Relaxed surfaces of PtSi2 (P21/c)

Miller indices refer to the conventional cell with roughly a = 6.0 Å, b = 5.5 Å, c = 6.4 Å, beta = 114.2°. A slab's termination, or an adsorbate's site, needn't be the most stable one. Unless it was free, the lattice is the bulk crystal's, which may come from another functional.

A (111) slab (12 Pt and 24 Si atoms), relaxed in RPBE:
36
Lattice="8.2324 0 0 1.8518 8.3292 0 0 0 21.4333" pbc="T T F"
Si 2.928 1.055 7.192
Si 6.754 2.133 7.188
Si 7.745 6.28 7.425
Si 3.037 6.677 7.637
Pt 4.44 2.852 7.785
Pt 5.433 7.115 7.788
Si 2.466 4.308 7.905
Pt 9.302 8.08 8.003
Pt 8.276 3.872 8.074
Si 0.848 1.558 8.262
Si 5.895 4.754 8.399
Si 5.164 0.604 8.612
Si 9.156 6.756 10.018
Si 4.013 3.399 10.119
Si 4.868 7.574 10.067
Si 7.543 3.832 10.377
Pt 1.714 4.499 10.43
Pt 0.728 0.264 10.512
Pt 5.558 5.155 10.922
Pt 4.572 0.92 11.003
Si 6.975 1.587 11.056
Si 2.273 2.021 11.315
Si 3.27 6.174 11.367
Si 7.215 6.993 11.415
Si 1.121 4.816 12.821
Si 0.391 0.665 13.035
Si 5.438 3.861 13.171
Pt 6.242 1.547 13.359
Pt 7.068 5.669 13.431
Si 3.82 1.112 13.529
Pt 1.845 2.568 13.648
Pt 2.705 6.634 13.646
Si 5.101 7.071 13.797
Si 8.626 7.469 14.008
Si 7.764 3.287 14.246
Si 3.358 4.364 14.242

A (111) slab with H added as an adsorbate (1 H, 12 Pt and 24 Si atoms), relaxed in RPBE with the first 18 atoms held:
37
Lattice="8.2324 0 0 1.8518 8.3292 0 0 0 21.4333" pbc="T T F"
Si 2.928 1.055 5.942
Si 6.754 2.133 5.938
Si 7.745 6.28 6.175
Si 3.037 6.677 6.387
Pt 4.44 2.852 6.535
Pt 5.433 7.115 6.538
Si 2.466 4.308 6.655
Pt 8.276 3.872 6.824
Pt 9.302 8.08 6.753
Si 0.848 1.558 7.012
Si 5.895 4.754 7.149
Si 5.164 0.604 7.362
Si 9.156 6.756 8.768
Si 4.868 7.574 8.817
Si 4.013 3.399 8.869
Si 7.543 3.832 9.127
Pt 1.714 4.499 9.18
Pt 0.728 0.264 9.262
Pt 4.563 0.928 9.741
Pt 5.547 5.146 9.696
Si 6.963 1.59 9.804
Si 2.275 2.017 10.042
Si 3.273 6.178 10.103
Si 7.2 6.998 10.168
Si 1.093 4.847 11.611
Si 0.336 0.679 11.755
Si 5.397 3.891 11.918
Pt 6.201 1.572 12.104
Pt 7.035 5.695 12.194
Si 3.778 1.13 12.255
Pt 1.787 2.578 12.348
Pt 2.671 6.657 12.362
Si 5.054 7.082 12.557
Si 8.604 7.487 12.769
Si 7.723 3.307 13.01
Si 3.358 4.372 13.054
H 3.505 4.278 14.55

A (111) slab with CO added as an adsorbate (1 C, 1 O, 12 Pt and 24 Si atoms), relaxed in RPBE with the first 18 atoms held:
38
Lattice="8.2324 0 0 1.8518 8.3292 0 0 0 21.4333" pbc="T T F"
Si 2.928 1.055 5.942
Si 6.754 2.133 5.938
Si 7.745 6.28 6.175
Si 3.037 6.677 6.387
Pt 4.44 2.852 6.535
Pt 5.433 7.115 6.538
Si 2.466 4.308 6.655
Pt 8.276 3.872 6.824
Pt 9.302 8.08 6.753
Si 0.848 1.558 7.012
Si 5.895 4.754 7.149
Si 5.164 0.604 7.362
Si 9.156 6.756 8.768
Si 4.868 7.574 8.817
Si 4.013 3.399 8.869
Si 7.543 3.832 9.127
Pt 1.714 4.499 9.18
Pt 0.728 0.264 9.262
Pt 4.572 0.932 9.749
Pt 5.558 5.165 9.658
Si 6.966 1.591 9.803
Si 2.279 2.011 10.066
Si 3.269 6.145 10.136
Si 7.212 6.998 10.167
Si 1.1 4.852 11.57
Si 0.371 0.687 11.768
Si 5.438 3.92 11.914
Pt 6.227 1.598 12.106
Si 3.812 1.138 12.249
Pt 7.071 5.715 12.208
Pt 1.831 2.589 12.383
Pt 2.683 6.646 12.398
Si 5.111 7.135 12.757
Si 8.62 7.519 12.781
Si 7.756 3.309 13.015
Si 3.353 4.376 12.971
C 5.168 7.363 14.621
O 5.195 7.47 15.771

A (111) slab with CO added as an adsorbate (1 C, 1 O, 12 Pt and 24 Si atoms), relaxed in RPBE with the first 18 atoms held:
38
Lattice="8.2324 0 0 1.8518 8.3292 0 0 0 21.4333" pbc="T T F"
Si 2.928 1.055 5.942
Si 6.754 2.133 5.938
Si 7.745 6.28 6.175
Si 3.037 6.677 6.387
Pt 4.44 2.852 6.535
Pt 5.433 7.115 6.538
Si 2.466 4.308 6.655
Pt 8.276 3.872 6.824
Pt 9.302 8.08 6.753
Si 0.848 1.558 7.012
Si 5.895 4.754 7.149
Si 5.164 0.604 7.362
Si 9.156 6.756 8.768
Si 4.868 7.574 8.817
Si 4.013 3.399 8.869
Si 7.543 3.832 9.127
Pt 1.714 4.499 9.18
Pt 0.728 0.264 9.262
Pt 5.557 5.144 9.669
Pt 4.59 0.907 9.763
Si 6.978 1.594 9.808
Si 2.286 2.008 10.052
Si 7.183 6.961 10.105
Si 3.269 6.203 10.171
Si 1.146 4.788 11.573
Si 0.371 0.574 11.745
Si 5.434 3.868 11.889
Pt 6.232 1.571 12.124
Pt 7.092 5.677 12.163
Si 3.811 1.073 12.268
Pt 1.825 2.502 12.39
Pt 2.732 6.561 12.551
Si 5.103 7.06 12.563
Si 7.758 3.302 12.935
Si 8.437 7.567 12.867
Si 3.367 4.254 13.014
C 9.683 7.025 14.252
O 1.63 6.922 15.419
